Relaxed structures from a DFT study of gaseous GeCl(NH2); name: amidochlorogermanium

They can include metastable forms and fragments. An ion may have rearranged or come apart. Learned potentials proposed many of the starting structures.

The neutral form of GeCl(NH2) (1 Cl, 1 Ge, 2 H and 1 N atoms, singlet), relaxed in ωB97X-D3(BJ):
5
pbc="F F F"
Ge 1.166 0.028 -0.651
Cl -0.091 -1.274 -1.906
N -0.103 0.348 0.596
H -1.036 -0.036 0.563
H 0.063 0.934 1.399

The cation of GeCl(NH2) (1 Cl, 1 Ge, 2 H and 1 N atoms, charge +1, doublet), relaxed in ωB97X-D3(BJ):
5
pbc="F F F"
Ge 0.862 -0.386 -0.621
Cl -0.213 -1.387 -2.082
N -0.029 0.425 0.642
H -1.043 0.414 0.67
H 0.422 0.934 1.391

The anion of GeCl(NH2) (1 Cl, 1 Ge, 2 H and 1 N atoms, charge -1, doublet), relaxed in ωB97X-D3(BJ):
5
pbc="F F F"
Ge 1.271 -0.155 -0.589
Cl -0.47 -0.955 -2.044
N 0.138 0.397 0.86
H -0.406 -0.382 1.217
H -0.533 1.095 0.556
